Relaxed structures from a DFT study of these cases:
- tetrakis(dimethylamido)molybdenum adsorbed on a full inhibitor layer of aniline (bound by aniline → C6H6N* + ½ H2; 2.6 per nm²) on bare Mo(110)
- the reaction [C6H5N]H* + Mo(NMe2)4 → [C6H5N]Mo(NMe2)3* + HNMe2 (Mo(NMe2)4 = tetrakis(dimethylamido)molybdenum) at a full inhibitor layer of aniline (bound by aniline → C6H6N* + ½ H2; 2.6 per nm²) on bare Mo(110)
- the reaction Mo(NMe2)4 → C8H23MoN4* + H* (by C-H scission; Mo(NMe2)4 = tetrakis(dimethylamido)molybdenum) at a full inhibitor layer of aniline (bound by aniline → C6H6N* + ½ H2; 2.6 per nm²) on bare Mo(110)
- the reaction Mo(NMe2)4 → Mo(NMe2)3* + NMe2* (Mo(NMe2)4 = tetrakis(dimethylamido)molybdenum) at a full inhibitor layer of aniline (bound by aniline → C6H6N* + ½ H2; 2.6 per nm²) on bare Mo(110)
- tetrakis(dimethylamido)molybdenum adsorbed on a full inhibitor layer of aniline (bound by aniline → C6H6N* + ½ H2; 2.6 per nm²), less one molecule per cell, on bare Mo(110)
- the reaction [C6H5N]H* + Mo(NMe2)4 → [C6H5N]Mo(NMe2)3* + HNMe2 (Mo(NMe2)4 = tetrakis(dimethylamido)molybdenum) at a full inhibitor layer of aniline (bound by aniline → C6H6N* + ½ H2; 2.6 per nm²), less one molecule per cell, on bare Mo(110)
- the reaction Mo(NMe2)4 → C8H23MoN4* + H* (by C-H scission; Mo(NMe2)4 = tetrakis(dimethylamido)molybdenum) at a full inhibitor layer of aniline (bound by aniline → C6H6N* + ½ H2; 2.6 per nm²), less one molecule per cell, on bare Mo(110)
- the reaction Mo(NMe2)4 → Mo(NMe2)3* + NMe2* (Mo(NMe2)4 = tetrakis(dimethylamido)molybdenum) at a full inhibitor layer of aniline (bound by aniline → C6H6N* + ½ H2; 2.6 per nm²), less one molecule per cell, on bare Mo(110)

They can include metastable forms and reference structures, such as a clean host or a free molecule. Learned potentials proposed many of the starting structures, and made any amorphous part.

A slab (C18H18Mo88N3), relaxed in r2SCAN+rVV10 with the first 44 atoms held:
127
Lattice="12.9631 0 0 -6.1003 11.8623 0 0 0 22.5" pbc="T T F"
Mo 6.482 0 6
Mo 9.15 0.539 6
Mo 11.819 1.078 6
Mo 1.525 1.618 6
Mo 4.194 2.157 6
Mo 6.863 2.696 6
Mo 9.532 3.235 6
Mo -0.762 3.774 6
Mo 1.906 4.314 6
Mo 4.575 4.853 6
Mo 7.244 5.392 6
Mo -3.05 5.931 6
Mo -0.381 6.47 6
Mo 2.288 7.01 6
Mo 4.957 7.549 6
Mo 7.625 8.088 6
Mo -2.669 8.627 6
Mo 0 9.166 6
Mo 2.669 9.706 6
Mo 5.338 10.245 6
Mo -4.957 10.784 6
Mo -2.288 11.323 6
Mo 0 0 8.223
Mo 2.669 0.539 8.223
Mo 5.338 1.078 8.223
Mo 8.007 1.618 8.223
Mo 10.676 2.157 8.223
Mo 0.381 2.696 8.223
Mo 3.05 3.235 8.223
Mo 5.719 3.774 8.223
Mo 8.388 4.314 8.223
Mo -1.906 4.853 8.223
Mo 0.763 5.392 8.223
Mo 3.431 5.931 8.223
Mo 6.1 6.47 8.223
Mo 8.769 7.01 8.223
Mo -1.525 7.549 8.223
Mo 1.144 8.088 8.223
Mo 3.813 8.627 8.223
Mo 6.482 9.166 8.223
Mo -3.813 9.706 8.223
Mo -1.144 10.245 8.223
Mo 1.525 10.784 8.223
Mo 4.194 11.323 8.223
Mo 11.82 1.055 10.44
Mo 1.539 1.567 10.403
Mo 6.877 2.701 10.431
Mo 4.575 4.863 10.426
Mo 9.889 5.953 10.433
Mo 4.942 7.542 10.389
Mo -0.004 9.189 10.443
Mo -4.946 10.757 10.442
Mo 6.482 0.045 10.465
Mo 9.173 0.542 10.52
Mo 4.194 2.167 10.467
Mo 9.549 3.231 10.454
Mo -0.776 3.798 10.451
Mo 1.916 4.307 10.471
Mo 7.224 5.403 10.459
Mo -0.362 6.471 10.496
Mo 2.281 7.003 10.453
Mo 7.609 8.08 10.466
Mo -2.676 8.609 10.468
Mo 2.639 9.729 10.473
Mo 5.329 10.241 10.473
Mo -2.263 11.324 10.471
Mo 0.492 2.664 12.495
Mo 2.679 0.535 12.572
Mo 3.016 3.277 12.576
Mo 5.64 3.79 12.618
Mo 8.47 4.305 12.566
Mo -1.836 4.856 12.641
Mo 3.414 5.958 12.62
Mo 6.152 6.494 12.611
Mo -1.586 7.565 12.57
Mo 3.914 8.58 12.593
Mo 6.521 9.16 12.601
Mo -3.856 9.648 12.578
Mo -1.128 10.264 12.57
Mo 1.521 10.781 12.617
Mo 5.342 1.077 12.683
Mo 8.009 1.712 12.731
Mo 10.787 2.117 12.721
Mo 8.768 6.942 12.693
Mo 1.13 8.115 12.714
Mo 6.86 11.802 12.675
Mo 0.73 5.483 12.803
Mo 4.135 11.347 12.757
N 7.394 5.841 14.306
N -0.623 4.564 14.4
N 2.683 10.614 14.398
C -0.517 3.138 14.546
C 7.096 4.427 14.486
C 0.969 1.125 14.602
C 0.835 2.59 14.633
C 2.642 9.193 14.596
C 8.176 3.46 14.701
C 3.926 7.074 14.746
C 11.477 0.866 14.823
C 6.528 1.61 14.798
C 5.458 2.594 14.793
C 5.75 4.001 14.796
C 3.918 8.532 14.763
C 12.804 0.279 14.871
H 1.953 0.736 14.906
C 7.893 2.06 14.933
C 11.291 2.306 14.857
C 2.708 6.315 14.86
C 1.436 7.036 14.878
C 1.42 8.48 14.889
H 1.596 3.183 15.141
H 9.106 3.86 15.091
H 4.835 6.622 15.13
H 6.297 0.629 15.205
H 4.497 2.294 15.197
H 5.049 4.689 15.246
H 7.598 6.321 15.185
H 2.439 11.155 15.227
H 10.687 0.266 15.271
H -0.864 5.05 15.263
H 0.574 9.015 15.302
H 4.709 9.07 15.275
H 2.751 5.371 15.394
H 0.607 6.552 15.381
H 6.852 11.197 15.382
H 8.582 1.49 15.547
H 10.489 2.723 15.456

A slab (C26H42Mo89N7), relaxed in r2SCAN+rVV10 with the first 44 atoms held:
164
Lattice="12.9631 0 0 -6.1003 11.8623 0 0 0 27.5" pbc="T T F"
Mo 6.482 0 6
Mo 9.15 0.539 6
Mo 11.819 1.078 6
Mo 1.525 1.618 6
Mo 4.194 2.157 6
Mo 6.863 2.696 6
Mo 9.532 3.235 6
Mo -0.762 3.774 6
Mo 1.906 4.314 6
Mo 4.575 4.853 6
Mo 7.244 5.392 6
Mo -3.05 5.931 6
Mo -0.381 6.47 6
Mo 2.288 7.01 6
Mo 4.957 7.549 6
Mo 7.625 8.088 6
Mo -2.669 8.627 6
Mo 0 9.166 6
Mo 2.669 9.706 6
Mo 5.338 10.245 6
Mo -4.957 10.784 6
Mo -2.288 11.323 6
Mo 0 0 8.223
Mo 2.669 0.539 8.223
Mo 5.338 1.078 8.223
Mo 8.007 1.618 8.223
Mo 10.676 2.157 8.223
Mo 0.381 2.696 8.223
Mo 3.05 3.235 8.223
Mo 5.719 3.774 8.223
Mo 8.388 4.314 8.223
Mo -1.906 4.853 8.223
Mo 0.763 5.392 8.223
Mo 3.431 5.931 8.223
Mo 6.1 6.47 8.223
Mo 8.769 7.01 8.223
Mo -1.525 7.549 8.223
Mo 1.144 8.088 8.223
Mo 3.813 8.627 8.223
Mo 6.482 9.166 8.223
Mo -3.813 9.706 8.223
Mo -1.144 10.245 8.223
Mo 1.525 10.784 8.223
Mo 4.194 11.323 8.223
Mo 11.818 1.053 10.446
Mo 1.536 1.566 10.403
Mo 6.88 2.699 10.43
Mo 4.586 4.872 10.422
Mo 9.888 5.942 10.428
Mo 4.952 7.534 10.405
Mo -0.003 9.19 10.439
Mo -4.949 10.758 10.439
Mo 6.482 0.041 10.455
Mo 9.175 0.539 10.518
Mo 4.194 2.166 10.462
Mo 9.548 3.232 10.453
Mo -0.777 3.803 10.46
Mo 1.91 4.304 10.464
Mo 7.227 5.398 10.471
Mo -0.37 6.472 10.484
Mo 2.284 7 10.457
Mo 7.601 8.074 10.472
Mo -2.682 8.609 10.461
Mo 2.649 9.726 10.478
Mo 5.327 10.238 10.481
Mo -2.26 11.327 10.468
Mo 0.491 2.669 12.494
Mo 2.668 0.537 12.57
Mo 3.018 3.278 12.561
Mo 5.634 3.794 12.596
Mo 8.469 4.316 12.587
Mo -1.84 4.85 12.633
Mo 3.391 5.958 12.594
Mo -1.592 7.563 12.553
Mo 3.914 8.56 12.627
Mo 6.516 9.151 12.606
Mo -3.859 9.671 12.565
Mo -1.136 10.287 12.559
Mo 1.522 10.795 12.614
Mo 5.348 1.092 12.682
Mo 8.012 1.704 12.705
Mo 10.776 2.117 12.723
Mo 6.187 6.485 12.702
Mo 8.756 6.964 12.673
Mo 1.089 8.143 12.686
Mo 6.859 11.801 12.689
Mo 0.764 5.509 12.84
Mo 4.135 11.337 12.768
N -0.611 4.586 14.398
N 2.649 10.623 14.417
C -0.508 3.161 14.542
C 0.964 1.147 14.606
C 0.84 2.61 14.635
N 7.318 5.918 14.558
C 2.538 9.204 14.596
C 5.495 2.558 14.738
C 7.087 4.496 14.662
C 3.723 7.02 14.653
C 11.463 0.903 14.83
C 6.601 1.621 14.8
C 8.176 3.547 14.756
C 5.733 3.984 14.757
C 2.444 6.298 14.768
H -3.896 8.028 14.823
C 3.771 8.477 14.775
C 12.791 0.312 14.874
H 1.946 0.75 14.909
C 7.948 2.122 14.918
C 11.292 2.343 14.859
C 1.225 7.1 14.861
C 1.284 8.544 14.867
H 4.537 2.227 15.128
H 1.61 3.2 15.134
H 9.133 3.952 15.068
H 4.581 6.518 15.09
H -1.657 7.674 15.088
H 6.399 0.637 15.213
H 4.983 4.618 15.205
H 2.382 11.168 15.237
H 10.675 0.306 15.288
H -0.81 5.06 15.28
H 4.567 8.958 15.325
H 0.454 9.117 15.266
H 2.464 5.384 15.357
H 0.384 6.665 15.387
H 6.832 11.237 15.387
H 8.67 1.547 15.489
H 10.497 2.777 15.456
H -2.503 6.156 15.52
C -2.35 7.195 15.809
N -3.634 7.899 15.824
H 6.665 9.288 15.892
H -4.198 9.926 15.909
H -2.459 9.665 15.952
C -3.421 9.274 16.305
Mo 7.41 6.477 16.515
H -1.885 7.247 16.793
C 6.501 9.311 16.974
H 8.556 3.647 17.208
H 3.763 5.623 17.212
H 5.437 9.527 17.157
H 6.642 3.567 17.307
N 5.869 5.531 17.314
H 4.557 7.188 17.391
H -3.445 9.306 17.396
H 7.071 10.147 17.404
H 4.911 3.676 17.586
N 6.88 8.048 17.553
N 8.794 5.687 17.686
C 4.605 6.143 17.69
H 10.154 4.094 17.801
C 5.874 4.161 17.793
C 9.075 4.284 17.916
H -3.545 7.539 18.47
H -2.334 6.241 18.598
C 9.555 6.474 18.639
H 4.445 6.071 18.777
H 8.802 3.974 18.937
H 6.029 4.124 18.882
C 6.659 8.046 18.988
H 5.638 8.363 19.239
H 6.828 7.052 19.399
H 7.346 8.748 19.481
H 9.227 6.247 19.665

A slab (C26H42Mo89N7, net moment 1 μB), relaxed in r2SCAN+rVV10 with the first 44 atoms held:
164
Lattice="12.9631 0 0 -6.1003 11.8623 0 0 0 27.5" pbc="T T F"
Mo 6.482 0 6
Mo 9.15 0.539 6
Mo 11.819 1.078 6
Mo 1.525 1.618 6
Mo 4.194 2.157 6
Mo 6.863 2.696 6
Mo 9.532 3.235 6
Mo -0.762 3.774 6
Mo 1.906 4.314 6
Mo 4.575 4.853 6
Mo 7.244 5.392 6
Mo -3.05 5.931 6
Mo -0.381 6.47 6
Mo 2.288 7.01 6
Mo 4.957 7.549 6
Mo 7.625 8.088 6
Mo -2.669 8.627 6
Mo 0 9.166 6
Mo 2.669 9.706 6
Mo 5.338 10.245 6
Mo -4.957 10.784 6
Mo -2.288 11.323 6
Mo 0 0 8.223
Mo 2.669 0.539 8.223
Mo 5.338 1.078 8.223
Mo 8.007 1.618 8.223
Mo 10.676 2.157 8.223
Mo 0.381 2.696 8.223
Mo 3.05 3.235 8.223
Mo 5.719 3.774 8.223
Mo 8.388 4.314 8.223
Mo -1.906 4.853 8.223
Mo 0.763 5.392 8.223
Mo 3.431 5.931 8.223
Mo 6.1 6.47 8.223
Mo 8.769 7.01 8.223
Mo -1.525 7.549 8.223
Mo 1.144 8.088 8.223
Mo 3.813 8.627 8.223
Mo 6.482 9.166 8.223
Mo -3.813 9.706 8.223
Mo -1.144 10.245 8.223
Mo 1.525 10.784 8.223
Mo 4.194 11.323 8.223
Mo 6.485 0.037 10.45
Mo 1.526 1.571 10.405
Mo 6.874 2.703 10.443
Mo 4.593 4.869 10.442
Mo 9.901 5.948 10.397
Mo 4.963 7.521 10.42
Mo -2.668 8.625 10.446
Mo -0.001 9.193 10.43
Mo -4.952 10.76 10.436
Mo 9.171 0.539 10.527
Mo 11.811 1.05 10.453
Mo 4.19 2.169 10.459
Mo 9.542 3.235 10.457
Mo -0.771 3.798 10.463
Mo 1.907 4.302 10.467
Mo 7.228 5.382 10.477
Mo -0.362 6.47 10.474
Mo 2.288 6.999 10.461
Mo 7.598 8.076 10.468
Mo 2.661 9.723 10.485
Mo 5.324 10.233 10.486
Mo -2.272 11.33 10.464
Mo 0.485 2.664 12.531
Mo 8.526 4.32 12.544
Mo -1.586 7.576 12.54
Mo 2.649 0.527 12.566
Mo 3.024 3.264 12.557
Mo 5.605 3.797 12.635
Mo -1.861 4.868 12.628
Mo 3.385 5.97 12.602
Mo 8.801 6.994 12.562
Mo 6.512 9.135 12.601
Mo -3.845 9.682 12.579
Mo -1.149 10.292 12.555
Mo 1.518 10.798 12.612
Mo 5.319 1.068 12.673
Mo 7.958 1.731 12.743
Mo 10.755 2.108 12.731
Mo 1.07 8.159 12.664
Mo 3.922 8.544 12.654
Mo 6.854 11.802 12.678
Mo 0.76 5.497 12.837
Mo 6.248 6.434 12.804
Mo 4.11 11.356 12.791
N -0.667 4.611 14.399
N 2.624 10.624 14.43
C -0.603 3.186 14.562
C 7.864 3.536 14.615
C 2.48 9.208 14.611
C 0.84 1.157 14.662
C 0.73 2.615 14.685
C 6.683 4.421 14.737
C 2.298 6.304 14.743
C 3.602 6.991 14.675
C 11.327 0.95 14.84
C 6.483 1.503 14.837
C 5.312 2.35 14.78
N 6.798 5.843 14.846
C 1.103 7.14 14.838
C 3.682 8.443 14.802
C 1.205 8.581 14.85
C 12.648 0.331 14.869
C 7.789 2.106 14.91
C 11.184 2.392 14.876
C 5.411 3.786 14.873
H 8.813 4.016 14.884
H 1.804 0.745 14.984
H 8.716 7.697 14.981
H 4.369 1.919 15.103
H 4.428 6.458 15.133
H 6.357 0.504 15.24
H 1.498 3.202 15.184
H 0.378 9.175 15.223
H 2.342 11.177 15.239
H 10.532 0.369 15.303
H 4.586 4.348 15.287
H -0.897 5.101 15.263
H 2.286 5.389 15.332
H 0.238 6.728 15.345
H 4.5 8.906 15.331
H 10.358 2.855 15.407
H -2.047 7.057 15.383
H 6.668 11.256 15.391
H 8.553 1.649 15.533
H 9.843 5.667 15.619
H 6.592 9.228 15.84
C -2.854 6.647 16.011
N 8.948 7.542 15.98
H -4.237 9.64 16.066
H -2.571 9.089 16.158
C -3.596 8.864 16.478
Mo 6.925 6.344 16.705
C 6.335 9.318 16.901
H -2.496 6.551 17.036
H 5.315 9.725 16.972
H 8.104 3.512 17.107
H 3.228 5.569 17.316
H 4.022 7.141 17.417
H 7.002 10.056 17.367
N 5.324 5.487 17.523
N 6.419 8.037 17.553
H -3.645 8.889 17.568
H 4.402 3.605 17.716
H 6.159 3.557 17.689
H 9.683 3.941 17.765
C 4.051 6.121 17.794
C 8.596 4.055 17.911
N 8.228 5.448 17.909
C 5.309 4.135 18.04
H 8.344 3.565 18.865
H 3.836 6.132 18.874
H 8.677 7.23 18.93
H -3.014 5.997 19.012
C 8.859 6.158 18.999
C 6.059 8.137 18.955
H 5.311 4.127 19.142
H 5.06 8.575 19.082
H 6.074 7.157 19.429
H 6.77 8.789 19.482
H 8.478 5.81 19.972

A slab (C24H35Mo89N6), relaxed in r2SCAN+rVV10 with the first 44 atoms held:
154
Lattice="12.9631 0 0 -6.1003 11.8623 0 0 0 27.5" pbc="T T F"
Mo 6.482 0 6
Mo 9.15 0.539 6
Mo 11.819 1.078 6
Mo 1.525 1.618 6
Mo 4.194 2.157 6
Mo 6.863 2.696 6
Mo 9.532 3.235 6
Mo -0.762 3.774 6
Mo 1.906 4.314 6
Mo 4.575 4.853 6
Mo 7.244 5.392 6
Mo -3.05 5.931 6
Mo -0.381 6.47 6
Mo 2.288 7.01 6
Mo 4.957 7.549 6
Mo 7.625 8.088 6
Mo -2.669 8.627 6
Mo 0 9.166 6
Mo 2.669 9.706 6
Mo 5.338 10.245 6
Mo -4.957 10.784 6
Mo -2.288 11.323 6
Mo 0 0 8.223
Mo 2.669 0.539 8.223
Mo 5.338 1.078 8.223
Mo 8.007 1.618 8.223
Mo 10.676 2.157 8.223
Mo 0.381 2.696 8.223
Mo 3.05 3.235 8.223
Mo 5.719 3.774 8.223
Mo 8.388 4.314 8.223
Mo -1.906 4.853 8.223
Mo 0.763 5.392 8.223
Mo 3.431 5.931 8.223
Mo 6.1 6.47 8.223
Mo 8.769 7.01 8.223
Mo -1.525 7.549 8.223
Mo 1.144 8.088 8.223
Mo 3.813 8.627 8.223
Mo 6.482 9.166 8.223
Mo -3.813 9.706 8.223
Mo -1.144 10.245 8.223
Mo 1.525 10.784 8.223
Mo 4.194 11.323 8.223
Mo 11.819 1.051 10.443
Mo 1.535 1.565 10.404
Mo 6.88 2.703 10.434
Mo 4.58 4.868 10.424
Mo 9.889 5.948 10.431
Mo 4.95 7.536 10.401
Mo -0.002 9.188 10.438
Mo -4.945 10.757 10.444
Mo 6.48 0.044 10.458
Mo 9.17 0.539 10.52
Mo 4.192 2.167 10.462
Mo 9.55 3.226 10.45
Mo -0.777 3.801 10.455
Mo 1.909 4.307 10.469
Mo 7.23 5.398 10.464
Mo -0.371 6.473 10.488
Mo 2.285 6.998 10.461
Mo 7.606 8.082 10.463
Mo -2.676 8.611 10.463
Mo 2.647 9.722 10.477
Mo 5.324 10.239 10.484
Mo -2.263 11.324 10.469
Mo 0.489 2.672 12.494
Mo 2.674 0.552 12.568
Mo 3.017 3.283 12.568
Mo 5.62 3.789 12.601
Mo 8.458 4.315 12.59
Mo -1.834 4.852 12.638
Mo 3.397 5.962 12.615
Mo 6.185 6.489 12.641
Mo -1.591 7.559 12.57
Mo 3.915 8.553 12.642
Mo 6.511 9.146 12.594
Mo -3.855 9.66 12.589
Mo -1.131 10.278 12.554
Mo 1.518 10.789 12.609
Mo 5.339 1.087 12.687
Mo 8.007 1.702 12.723
Mo 10.783 2.114 12.714
Mo 8.795 6.956 12.669
Mo 1.092 8.137 12.689
Mo 6.856 11.805 12.689
Mo 0.753 5.505 12.85
Mo 4.131 11.333 12.766
N 7.533 5.768 14.31
N -0.64 4.569 14.41
N 2.617 10.624 14.415
C 0.992 1.16 14.584
C 0.835 2.62 14.633
C -0.523 3.147 14.553
C 7.173 4.397 14.563
C 2.51 9.204 14.589
C 8.216 3.398 14.724
C 3.735 7.044 14.704
C 11.506 0.855 14.807
C 6.522 1.594 14.803
C 11.295 2.294 14.846
C 5.475 2.599 14.783
C 5.793 4.008 14.768
C 2.472 6.305 14.805
C 3.756 8.502 14.789
C -0.12 0.295 14.866
H 1.986 0.787 14.884
C 7.905 2.002 14.931
C 1.234 7.083 14.863
C 1.267 8.529 14.871
H -4.184 9.836 14.941
H 9.193 3.765 15.012
H 1.593 3.222 15.133
H 6.263 0.616 15.199
H 4.507 2.322 15.188
H 5.106 4.709 15.219
H -1.016 5.038 15.234
H 4.604 6.567 15.152
H 2.345 11.165 15.235
H 10.725 0.24 15.254
H 0.427 9.089 15.265
H 6.49 9.232 15.346
H 2.498 5.392 15.395
H 0.39 6.63 15.364
H 4.512 9.012 15.368
H 6.909 11.237 15.404
H 8.589 1.4 15.519
H 10.494 2.683 15.462
H -2.876 8.857 15.652
C -3.854 9.282 15.855
Mo 8.256 6.348 16.102
N 8.144 8.266 16.188
H -1.687 7.353 16.35
C 6.826 8.858 16.332
N 10.019 5.712 16.707
H 6.104 8.121 16.681
H -3.779 10.037 16.654
H 6.839 9.707 17.029
H 6.473 4.213 17.15
C -1.847 6.579 17.1
H -0.914 6.003 17.199
H 9.172 3.852 17.258
H 10.935 3.917 17.363
C 10.015 4.498 17.515
N 7.242 6.078 17.739
C 6.48 4.874 18.016
H -2.023 7.063 18.074
H 5.438 5.116 18.27
H 9.941 4.734 18.588
H 7.899 7.822 18.71
H 6.905 4.324 18.869
C 7.359 6.902 18.934
H 6.366 7.16 19.325
H 7.894 6.372 19.733
